Relaxed structures: R3m InSe(0001) on Ia-3 Ho2O3(110)

11 cells of InSe(0001) on 2 of Ho2O3(110), with [41-50] along [001]; the film is strained by +3.9% and −2.6% in the plane and −0.3% along its normal. The learned potential PET-MAD placed the film on the substrate, for up to three pairs of terminations. DFT then relaxed up to 6 Å on each side of the interface, with the rest of the substrate held and the rest of the film rigid, and the same atoms of each slab alone.

The interface (80 Ho, 66 In, 120 O and 66 Se atoms), relaxed in r2SCAN+rVV10:
332
Lattice="6.0621 8.573 0 -12.1241 8.573 0 0 0 56" pbc="T T F"
O 0.842 4.227 6.973
O -8.315 10.906 7.032
O 0.778 10.906 7.032
O -2.189 12.8 6.973
O -2.484 5.887 7.185
O -6.668 6.913 7.22
O 2.425 6.913 7.22
Ho -7.83 8.787 7.152
Ho 1.264 8.787 7.152
O -5.515 14.46 7.185
Ho 1.524 2.198 7.335
Ho -1.507 10.771 7.335
Ho -4.517 6.477 7.372
Ho 4.576 6.478 7.372
O -0.674 1.921 7.542
Ho -1.246 4.128 7.523
O -3.705 10.494 7.542
Ho -4.277 12.701 7.523
O -9.868 8.585 7.586
O -0.775 8.585 7.586
Ho -7.388 5.299 8.694
Ho 1.705 5.299 8.694
O -3.882 7.761 8.943
O 5.211 7.761 8.943
O -5.087 5.184 8.971
Ho -1.695 7.21 9.018
O -6.921 9.364 8.996
O 2.172 9.364 8.996
O -8.118 13.757 8.971
Ho -4.726 15.783 9.018
Ho -7.758 11.539 9.086
Ho 1.335 11.539 9.086
O -2.546 3.356 9.239
O -0.467 5.348 9.234
O -5.577 11.929 9.239
O -3.498 13.921 9.234
Ho -1.675 1.241 9.347
O 2.053 3.067 9.264
Ho -4.706 9.814 9.347
O -0.978 11.64 9.264
O -7.064 6.371 10.731
O 2.029 6.371 10.731
O -9.826 8.477 10.657
O -0.733 8.477 10.657
Ho -4.75 6.563 10.773
Ho 4.343 6.563 10.773
O -0.46 2.288 10.924
O -3.491 10.861 10.924
Ho -1.501 4.295 10.996
Ho -7.582 8.571 11.008
Ho 1.511 8.571 11.008
Ho -4.532 12.868 10.996
O -2.557 6.288 11.062
O -5.588 14.861 11.062
Ho -10.403 10.588 11.225
Ho -1.31 10.588 11.225
O -8.098 10.78 11.22
O 0.996 10.78 11.22
O -5.326 8.642 11.322
O 3.767 8.642 11.322
Ho -10.412 7.362 12.635
Ho -1.319 7.362 12.635
O -2.562 3.208 12.71
O -5.07 5.537 12.72
O -5.593 11.782 12.71
O -8.101 14.11 12.72
O -0.469 5.212 12.798
O -3.5 13.785 12.798
Ho -1.319 1.349 12.876
Ho -7.381 5.636 12.876
Ho 1.712 5.636 12.876
Ho -4.35 9.922 12.876
O 2.039 3.439 12.953
O -8.245 7.782 13.031
O 0.848 7.782 13.031
O -11.276 9.37 13.041
O -2.183 9.37 13.041
O -0.992 12.012 12.953
Ho -4.743 3.354 13.116
Ho -7.774 11.927 13.116
O -5.214 8.567 14.411
O 3.879 8.567 14.411
Ho -1.712 4.426 14.491
O -2.309 6.666 14.499
Ho -4.743 12.998 14.491
O -5.34 15.239 14.499
O -8.371 10.397 14.643
O 0.722 10.397 14.643
Ho 1.516 2.143 14.732
Ho -4.547 6.43 14.732
Ho 4.547 6.43 14.732
Ho -1.516 10.716 14.732
O -0.722 2.463 14.82
O -3.753 11.036 14.82
O -6.784 6.194 14.964
O 2.309 6.194 14.964
Ho -7.381 8.434 14.972
Ho 1.712 8.434 14.972
O -3.879 4.292 15.052
O -6.91 12.865 15.052
Ho -1.319 0.933 16.347
Ho -4.35 9.506 16.347
O 2.183 3.49 16.422
O -0.848 5.078 16.432
O -0.848 12.063 16.422
O -3.879 13.651 16.432
O -11.132 9.421 16.511
O -2.039 9.421 16.511
Ho -1.712 7.223 16.588
Ho -7.774 11.51 16.588
Ho 1.319 11.51 16.588
Ho -4.743 15.797 16.588
O -4.023 7.323 16.743
O 5.07 7.323 16.743
O -8.624 7.648 16.665
O 0.468 7.648 16.665
Ho -7.774 5.497 16.828
Ho 1.319 5.497 16.828
O -6.531 9.651 16.753
O 2.562 9.651 16.753
O -3.753 4.203 18.123
O -6.784 12.776 18.123
O -0.992 2.098 18.211
Ho 1.319 2.282 18.203
O -4.023 10.671 18.211
Ho -1.712 10.855 18.203
Ho -1.516 4.287 18.444
O -6.531 6.57 18.356
O 2.562 6.57 18.356
Ho -7.578 8.573 18.444
Ho 1.515 8.573 18.444
Ho -4.546 12.86 18.444
O -8.624 10.576 18.532
O 0.469 10.576 18.532
Ho -4.35 6.291 18.684
O -2.039 6.475 18.676
Ho -7.381 14.864 18.684
O -5.07 15.048 18.676
O 0.722 4.37 18.765
O -2.309 12.943 18.765
Ho -4.343 3.089 20.055
O -8.636 7.48 20.116
O 0.457 7.486 20.125
O -11.136 9.803 20.139
Ho -7.367 11.668 20.053
O -6.522 9.501 20.211
O 2.566 9.495 20.216
O -2.035 9.809 20.153
Ho -1.326 1.353 20.284
Ho -7.367 5.624 20.291
Ho 1.732 5.631 20.286
Ho -4.349 9.932 20.29
O -4.016 7.732 20.369
O 5.076 7.729 20.366
O -2.171 3.52 20.478
O -5.206 5.095 20.461
Ho -1.733 7.64 20.511
O -5.194 12.095 20.488
O -8.232 13.672 20.459
Ho -4.766 16.208 20.504
O 0.879 4.247 21.852
Ho -7.769 8.681 21.883
Ho 1.327 8.677 21.903
O -8.401 10.923 21.863
O 0.693 10.904 21.869
O -2.152 12.812 21.866
O -2.319 6.137 22.105
O -5.334 14.7 22.1
Ho -4.595 6.453 22.242
Ho 4.509 6.459 22.243
O -6.807 6.728 22.223
O 2.284 6.721 22.221
Ho -10.623 10.685 22.175
Ho -1.527 10.681 22.204
O -0.746 1.903 22.379
O -3.777 10.473 22.391
Ho -1.335 4.152 22.488
O -0.845 8.544 22.533
O -9.93 8.556 22.492
Ho -4.359 12.722 22.507
O -5.125 5.007 23.731
Ho 1.717 5.097 23.673
O -8.178 13.588 23.723
Ho -1.286 13.672 23.692
O 5.336 7.872 23.815
O -6.894 9.377 23.75
O 2.257 9.358 23.763
Ho -1.739 7.182 23.872
O -3.809 7.848 23.865
Ho -7.82 11.492 23.875
Ho 1.309 11.485 23.875
Ho -4.728 15.79 23.853
O -2.558 3.259 24.019
O 2.063 2.946 24.129
O -0.39 5.526 24.115
Ho -4.883 9.741 24.092
Ho 4.26 9.773 24.104
O -5.597 11.823 24.058
O -3.397 14.125 24.127
O -0.932 11.531 24.156
Se -0.47 3.071 26.682
Se -3.205 6.246 26.74
Se -9.83 8.564 26.741
Se -2.128 10.124 26.692
Se -4.887 13.272 26.663
Se -7.05 5.471 26.814
Se 0.652 7.036 26.766
Se 4.504 7.822 26.835
Se 1.754 10.905 26.904
Se -8.71 12.499 26.868
Se -5.935 9.399 26.976
In -4.857 4.661 28.05
In -1.03 5.371 27.958
In -7.671 7.732 28.047
In 0.022 9.292 28.048
In -10.432 10.863 27.987
In -2.736 12.423 27.963
In -5.405 15.489 28.047
In -2.063 1.526 28.118
In 2.82 6.24 28.084
In -3.683 8.511 28.082
In -6.486 11.774 28.105
In -4.882 4.644 30.839
In -1.023 5.405 30.792
In -7.647 7.752 30.841
In 0.063 9.307 30.839
In -10.4 10.862 30.803
In -2.685 12.423 30.796
In -5.433 15.545 30.837
In -2.128 1.52 30.874
In 2.826 6.189 30.857
In -3.776 8.522 30.85
In -6.535 11.651 30.859
Se -0.458 3.125 32.084
Se -7.071 5.463 32.084
Se -3.214 6.243 32.084
Se 0.644 7.022 32.084
Se 4.502 7.802 32.084
Se -9.827 8.581 32.084
Se -5.969 9.36 32.084
Se -2.111 10.14 32.084
Se 1.746 10.919 32.084
Se -8.725 12.478 32.084
Se -4.867 13.257 32.084
Se 0.092 0.806 35.191
Se -2.664 3.924 35.191
Se 1.194 4.703 35.191
Se -5.419 7.042 35.191
Se -1.562 7.821 35.191
Se 2.296 8.6 35.191
Se -8.175 10.159 35.191
Se -4.317 10.938 35.191
Se -0.459 11.718 35.191
Se -7.073 14.056 35.191
Se -3.215 14.835 35.191
In -0.478 3.093 36.446
In -7.091 5.431 36.446
In -3.233 6.211 36.446
In 0.625 6.99 36.446
In 4.482 7.769 36.446
In -9.846 8.549 36.446
In -5.989 9.328 36.446
In -2.131 10.107 36.446
In 1.727 10.887 36.446
In -8.744 12.446 36.446
In -4.886 13.225 36.446
In -0.475 3.078 39.234
In -7.088 5.416 39.234
In -3.231 6.195 39.234
In 0.627 6.974 39.234
In 4.485 7.754 39.234
In -9.844 8.533 39.234
In -5.986 9.313 39.234
In -2.128 10.092 39.234
In 1.729 10.871 39.234
In -8.742 12.43 39.234
In -4.884 13.209 39.234
Se 0.093 0.787 40.488
Se -2.663 3.905 40.488
Se 1.195 4.684 40.488
Se -5.418 7.022 40.488
Se -1.56 7.802 40.488
Se 2.297 8.581 40.488
Se -8.174 10.14 40.488
Se -4.316 10.919 40.488
Se -0.458 11.698 40.488
Se -7.071 14.037 40.488
Se -3.214 14.816 40.488
Se -2.113 1.586 43.595
Se -4.868 4.703 43.595
Se -1.011 5.483 43.595
Se 2.847 6.262 43.595
Se -7.624 7.821 43.595
Se -3.766 8.6 43.595
Se 0.092 9.38 43.595
Se -10.379 10.938 43.595
Se -6.522 11.718 43.595
Se -2.664 12.497 43.595
Se -5.419 15.614 43.595
In 0.073 0.755 44.849
In -2.682 3.873 44.849
In 1.176 4.652 44.849
In -5.438 6.99 44.849
In -1.58 7.769 44.849
In 2.278 8.549 44.849
In -8.193 10.107 44.849
In -4.335 10.887 44.849
In -0.478 11.666 44.849
In -7.091 14.004 44.849
In -3.233 14.784 44.849
In 0.078 0.761 47.645
In -2.677 3.878 47.645
In 1.18 4.658 47.645
In -5.433 6.996 47.645
In -1.575 7.775 47.645
In 2.283 8.555 47.645
In -8.188 10.114 47.645
In -4.331 10.893 47.645
In -0.473 11.672 47.645
In -7.086 14.01 47.645
In -3.228 14.79 47.645
Se -2.109 1.591 48.9
Se -4.864 4.708 48.9
Se -1.006 5.487 48.9
Se 2.851 6.267 48.9
Se -7.62 7.825 48.9
Se -3.762 8.605 48.9
Se 0.096 9.384 48.9
Se -10.375 10.943 48.9
Se -6.517 11.722 48.9
Se -2.66 12.502 48.9
Se -5.415 15.619 48.9

The strained slab of R3m InSe(0001) alone (66 In and 66 Se atoms), relaxed in r2SCAN+rVV10:
132
Lattice="6.0621 8.573 0 -12.1241 8.573 0 0 0 35.84" pbc="T T F"
Se -0.458 3.123 6.862
Se -7.072 5.459 6.862
Se -3.214 6.24 6.862
Se 0.643 7.02 6.86
Se 4.5 7.799 6.862
Se -9.828 8.578 6.862
Se -5.972 9.359 6.86
Se -2.111 10.136 6.862
Se 1.745 10.915 6.863
Se -8.727 12.475 6.861
Se -4.868 13.254 6.864
In -2.13 1.514 8.119
In -4.885 4.631 8.119
In -1.027 5.411 8.119
In 2.829 6.19 8.119
In -7.64 7.749 8.12
In -3.784 8.528 8.119
In 0.075 9.306 8.119
In -10.397 10.866 8.12
In -6.541 11.646 8.118
In -2.68 12.424 8.12
In -5.437 15.542 8.12
In -4.894 4.623 10.914
In -1.036 5.402 10.914
In 2.822 6.182 10.914
In -7.65 7.741 10.915
In -3.792 8.52 10.914
In 0.066 9.3 10.914
In 3.924 10.079 10.914
In -10.405 10.858 10.914
In -6.547 11.638 10.914
In -2.689 12.417 10.914
In -5.445 15.534 10.914
Se -0.467 3.117 12.165
Se -7.08 5.455 12.165
Se -3.223 6.234 12.165
Se 0.635 7.014 12.165
Se 4.493 7.793 12.165
Se -9.836 8.573 12.165
Se -5.978 9.352 12.165
Se -2.121 10.131 12.165
Se 1.737 10.911 12.165
Se -8.734 12.469 12.165
Se -4.876 13.249 12.165
Se 0.083 0.798 15.272
Se -2.673 3.916 15.272
Se 1.185 4.695 15.272
Se -5.428 7.033 15.272
Se -1.571 7.812 15.272
Se 2.287 8.592 15.272
Se -8.184 10.15 15.272
Se -4.326 10.93 15.272
Se -0.468 11.709 15.272
Se -7.082 14.047 15.272
Se -3.224 14.827 15.272
In -0.487 3.085 16.526
In -7.1 5.423 16.526
In -3.242 6.202 16.526
In 0.616 6.982 16.526
In 4.473 7.761 16.526
In -9.855 8.54 16.526
In -5.998 9.32 16.526
In -2.14 10.099 16.526
In 1.718 10.878 16.526
In -8.753 12.437 16.526
In -4.895 13.216 16.526
In -0.484 3.069 19.314
In -7.097 5.407 19.314
In -3.24 6.187 19.314
In 0.618 6.966 19.314
In 4.476 7.746 19.314
In -9.853 8.525 19.314
In -5.995 9.304 19.314
In -2.137 10.084 19.314
In 1.72 10.863 19.314
In -8.751 12.422 19.314
In -4.893 13.201 19.314
Se 0.084 0.779 20.569
Se -2.672 3.896 20.569
Se 1.186 4.676 20.569
Se -5.427 7.014 20.569
Se -1.569 7.793 20.569
Se 2.288 8.573 20.569
Se -8.183 10.131 20.569
Se -4.325 10.911 20.569
Se -0.467 11.69 20.569
Se -7.08 14.028 20.569
Se -3.223 14.808 20.569
Se -2.122 1.577 23.675
Se -4.877 4.695 23.675
Se -1.02 5.474 23.675
Se 2.838 6.254 23.675
Se -7.633 7.812 23.675
Se -3.775 8.592 23.675
Se 0.083 9.371 23.675
Se -10.388 10.93 23.675
Se -6.531 11.709 23.675
Se -2.673 12.489 23.675
Se -5.428 15.606 23.675
In 0.064 0.747 24.93
In -2.691 3.864 24.93
In 1.167 4.644 24.93
In -5.447 6.982 24.93
In -1.589 7.761 24.93
In 2.269 8.54 24.93
In -8.202 10.099 24.93
In -4.344 10.878 24.93
In -0.487 11.658 24.93
In -7.1 13.996 24.93
In -3.242 14.775 24.93
In 0.069 0.753 27.725
In -2.686 3.87 27.725
In 1.171 4.65 27.725
In -5.442 6.988 27.725
In -1.584 7.767 27.725
In 2.274 8.546 27.725
In -8.197 10.105 27.725
In -4.34 10.884 27.725
In -0.482 11.664 27.725
In -7.095 14.002 27.725
In -3.237 14.781 27.725
Se -2.118 1.582 28.98
Se -4.873 4.7 28.98
Se -1.015 5.479 28.98
Se 2.842 6.258 28.98
Se -7.628 7.817 28.98
Se -3.771 8.596 28.98
Se 0.087 9.376 28.98
Se -10.384 10.934 28.98
Se -6.526 11.714 28.98
Se -2.669 12.493 28.98
Se -5.424 15.611 28.98

The interface (80 Ho, 66 In, 120 O and 66 Se atoms), relaxed in r2SCAN+rVV10:
332
Lattice="6.0621 8.573 0 -12.1241 8.573 0 0 0 56" pbc="T T F"
O -3.722 7.93 7.03
O 5.371 7.931 7.03
O -7.019 9.366 7.032
O 2.074 9.366 7.032
O -5.2 5.097 7.097
Ho 1.711 5.082 7.061
O -8.231 13.67 7.097
Ho -1.32 13.655 7.061
O -0.445 5.47 7.231
O -3.476 14.043 7.231
Ho -1.734 7.216 7.29
Ho -7.79 11.469 7.265
Ho 1.304 11.469 7.265
Ho -4.764 15.79 7.29
O 2.014 3.032 7.358
O -2.653 3.249 7.425
O -1.018 11.605 7.358
O -5.684 11.822 7.425
Ho -4.87 9.745 7.455
Ho 4.224 9.745 7.455
Ho -4.736 6.539 8.661
Ho 4.357 6.539 8.661
O -9.849 8.485 8.679
O -0.756 8.485 8.679
O -7.084 6.332 8.796
O 2.009 6.332 8.796
Ho -1.49 4.251 8.925
Ho -4.521 12.824 8.925
O -0.491 2.248 8.958
Ho -7.604 8.553 8.992
Ho 1.489 8.553 8.992
O -3.522 10.822 8.958
O -2.542 6.285 9.07
O -5.573 14.859 9.07
O -5.378 8.656 9.322
O 3.715 8.656 9.322
Ho -10.451 10.581 9.282
Ho -1.358 10.581 9.282
O -8.128 10.746 9.306
O 0.965 10.746 9.306
O -2.55 3.222 10.745
O -5.048 5.572 10.721
Ho -1.327 7.343 10.694
O -5.581 11.795 10.745
O -8.079 14.145 10.721
Ho -4.358 15.916 10.694
O -0.475 5.216 10.826
O -3.506 13.789 10.826
Ho -1.342 1.348 10.907
Ho -7.377 5.638 10.925
Ho 1.716 5.639 10.925
Ho -4.373 9.921 10.907
O 2.035 3.442 10.999
O -0.997 12.015 10.999
Ho -4.73 3.365 11.148
O -8.261 7.784 11.066
O 0.833 7.784 11.066
O -11.285 9.36 11.085
O -2.192 9.36 11.085
Ho -7.761 11.938 11.148
O -5.214 8.567 12.471
O 3.879 8.567 12.471
Ho -1.712 4.426 12.551
O -2.309 6.666 12.559
Ho -4.743 12.998 12.551
O -5.34 15.239 12.559
O -8.371 10.397 12.704
O 0.722 10.397 12.704
Ho 1.516 2.143 12.792
Ho -4.547 6.43 12.792
Ho 4.547 6.43 12.792
Ho -1.516 10.716 12.792
O -0.722 2.463 12.88
O -3.753 11.036 12.88
O -6.784 6.194 13.024
O 2.309 6.194 13.024
Ho -7.381 8.434 13.033
Ho 1.712 8.434 13.033
O -3.879 4.292 13.113
O -6.91 12.865 13.113
Ho -1.319 0.933 14.407
Ho -4.35 9.506 14.407
O 2.183 3.49 14.483
O -0.848 5.078 14.493
O -0.848 12.063 14.483
O -3.879 13.651 14.493
Ho -1.712 7.223 14.648
O -11.132 9.421 14.571
O -2.039 9.421 14.571
Ho -7.774 11.51 14.648
Ho 1.319 11.51 14.648
Ho -4.743 15.797 14.648
O -8.624 7.648 14.725
O 0.468 7.648 14.725
O -4.023 7.323 14.803
O 5.07 7.323 14.803
O -6.531 9.651 14.813
O 2.562 9.651 14.813
Ho -7.774 5.497 14.889
Ho 1.319 5.497 14.889
O -3.753 4.203 16.184
O -6.784 12.776 16.184
O -0.992 2.098 16.272
Ho 1.319 2.282 16.264
O -4.023 10.671 16.272
Ho -1.712 10.855 16.264
O -6.531 6.57 16.416
O 2.562 6.57 16.416
Ho -1.516 4.287 16.504
Ho -7.578 8.573 16.504
Ho 1.515 8.573 16.504
Ho -4.546 12.86 16.504
O -8.624 10.576 16.592
O 0.469 10.576 16.592
Ho -4.35 6.291 16.745
O -2.039 6.475 16.737
Ho -7.381 14.864 16.745
O -5.07 15.048 16.737
O 0.722 4.37 16.825
O -2.309 12.943 16.825
Ho -4.35 3.076 18.12
Ho -7.381 11.649 18.12
O -8.625 7.495 18.195
O 0.469 7.495 18.195
O -11.132 9.823 18.205
O -2.039 9.823 18.205
O -6.531 9.498 18.283
O 2.562 9.498 18.283
Ho -1.319 1.349 18.36
Ho -7.381 5.636 18.36
Ho 1.712 5.636 18.36
O -4.023 7.725 18.438
O 5.07 7.725 18.438
Ho -4.35 9.922 18.36
O -2.183 3.495 18.516
O -5.214 5.083 18.526
O -5.214 12.069 18.516
O -8.245 13.656 18.526
Ho -10.805 7.64 18.601
Ho -1.712 7.64 18.601
O 0.833 4.286 19.891
O -2.198 12.859 19.891
Ho -7.778 8.722 19.974
Ho 1.311 8.718 19.971
O 0.724 10.947 19.977
O -8.369 10.951 19.977
O -2.311 6.114 20.155
Ho -4.543 6.444 20.206
Ho 4.552 6.444 20.2
Ho -10.608 10.707 20.199
Ho -1.517 10.707 20.198
O -5.339 14.691 20.151
O -6.781 6.763 20.283
O 2.308 6.759 20.287
Ho -1.304 4.139 20.43
Ho -4.34 12.717 20.431
O -0.719 1.904 20.464
O -9.949 8.569 20.543
O -3.755 10.479 20.472
O -0.866 8.565 20.557
Ho -7.354 5.255 21.825
Ho 1.737 5.251 21.834
O 5.202 7.769 21.943
O -6.875 9.413 21.906
O 2.228 9.395 21.888
O -8.11 13.724 21.94
O -5.088 5.149 21.952
O -3.906 7.782 21.96
Ho 1.349 11.537 22.073
Ho -7.745 11.554 22.073
O 2.061 3.041 22.187
O -2.509 3.362 22.193
Ho -1.747 7.207 22.17
O -0.955 11.613 22.18
O -5.535 11.951 22.208
O -3.502 13.939 22.243
Ho -4.759 15.812 22.164
O -0.478 5.349 22.264
Ho -1.639 1.225 22.452
Ho -4.679 9.819 22.465
O -9.84 8.621 23.547
O 2.066 6.44 23.603
O -7.075 6.497 23.572
Ho -4.818 6.646 23.624
Ho 4.324 6.627 23.613
O -0.731 8.538 23.575
Ho -1.491 4.294 23.79
Ho -7.559 8.631 23.802
Ho 1.573 8.578 23.785
Ho -4.483 12.918 23.788
O -0.36 2.404 23.861
O -2.756 6.017 23.947
O -3.367 11 23.873
Ho -1.205 10.53 23.983
Ho -10.321 10.598 24.02
O -5.725 14.647 23.956
O -8.142 10.845 24.094
O 0.971 10.754 24.082
O 3.72 8.632 24.191
O -5.41 8.662 24.225
Se 5.955 8.583 26.582
Se -4.532 10.132 26.619
Se -2.837 3.154 26.659
Se 1.011 3.934 26.714
Se -1.763 7.061 26.672
Se -7.249 13.26 26.669
Se -3.425 14.026 26.697
Se -5.591 6.23 26.753
Se 2.087 7.809 26.794
Se -8.39 9.321 26.827
Se -0.7 10.941 26.916
In -0.666 2.256 27.905
In 4.355 6.98 27.945
In -3.372 5.423 27.962
In 0.365 6.249 28.003
In -10.145 7.733 27.962
In -6.12 8.552 27.97
In -2.436 9.278 28.013
In 1.589 10.121 27.972
In -8.905 11.697 27.967
In -5.062 12.358 27.97
In -1.262 13.286 28.017
In -0.677 2.303 30.727
In -3.429 5.421 30.753
In 0.42 6.191 30.777
In 4.289 6.986 30.751
In -10.053 7.75 30.754
In -6.184 8.537 30.756
In -2.342 9.312 30.779
In 1.535 10.109 30.764
In -8.944 11.656 30.762
In -5.088 12.44 30.76
In -1.231 13.224 30.786
Se -2.864 3.135 32.01
Se 0.994 3.915 32.01
Se -5.62 6.253 32.01
Se -1.762 7.032 32.01
Se 2.096 7.811 32.01
Se 5.954 8.591 32.01
Se -8.375 9.37 32.01
Se -4.517 10.149 32.01
Se -0.66 10.929 32.01
Se -7.273 13.267 32.01
Se -3.415 14.046 32.01
Se -5.07 3.934 35.116
Se -1.212 4.713 35.116
Se 2.646 5.492 35.116
Se -7.825 7.051 35.116
Se -3.967 7.83 35.116
Se -0.11 8.61 35.116
Se 3.748 9.389 35.116
Se -10.581 10.169 35.116
Se -6.723 10.948 35.116
Se -2.865 11.727 35.116
Se -5.621 14.845 35.116
In -2.883 3.103 36.371
In 0.974 3.882 36.371
In -5.639 6.22 36.371
In -1.781 7 36.371
In 2.076 7.779 36.371
In 5.934 8.558 36.371
In -8.394 9.338 36.371
In -4.537 10.117 36.371
In -0.679 10.896 36.371
In -7.292 13.235 36.371
In -3.434 14.014 36.371
In -2.881 3.087 39.159
In 0.977 3.867 39.159
In -5.636 6.205 39.159
In -1.779 6.984 39.159
In 2.079 7.764 39.159
In 5.937 8.543 39.159
In -8.392 9.322 39.159
In -4.534 10.102 39.159
In -0.677 10.881 39.159
In -7.29 13.219 39.159
In -3.432 13.998 39.159
Se -5.068 3.914 40.413
Se -1.211 4.694 40.413
Se 2.647 5.473 40.413
Se -7.824 7.032 40.413
Se -3.966 7.811 40.413
Se -0.108 8.591 40.413
Se 3.749 9.37 40.413
Se -10.579 10.149 40.413
Se -6.722 10.929 40.413
Se -2.864 11.708 40.413
Se -5.62 14.826 40.413
Se -0.661 2.375 43.52
Se -3.416 5.492 43.52
Se 0.441 6.272 43.52
Se 4.299 7.051 43.52
Se -10.029 7.831 43.52
Se -6.172 8.61 43.52
Se -2.314 9.389 43.52
Se 1.544 10.169 43.52
Se -8.927 11.727 43.52
Se -5.07 12.507 43.52
Se -1.212 13.286 43.52
In -5.088 3.882 44.775
In -1.23 4.662 44.775
In 2.628 5.441 44.775
In -7.843 7 44.775
In -3.986 7.779 44.775
In -0.128 8.558 44.775
In 3.73 9.338 44.775
In -10.599 10.117 44.775
In -6.741 10.896 44.775
In -2.883 11.676 44.775
In -5.639 14.793 44.775
In -5.083 3.888 47.57
In -1.225 4.668 47.57
In 2.632 5.447 47.57
In -7.839 7.006 47.57
In -3.981 7.785 47.57
In -0.123 8.564 47.57
In 3.735 9.344 47.57
In -10.594 10.123 47.57
In -6.736 10.902 47.57
In -2.879 11.682 47.57
In -5.634 14.799 47.57
Se -0.657 2.38 48.825
Se -3.412 5.497 48.825
Se 0.446 6.276 48.825
Se 4.303 7.056 48.825
Se -10.025 7.835 48.825
Se -6.168 8.614 48.825
Se -2.31 9.394 48.825
Se 1.548 10.173 48.825
Se -8.923 11.732 48.825
Se -5.065 12.511 48.825
Se -1.208 13.291 48.825
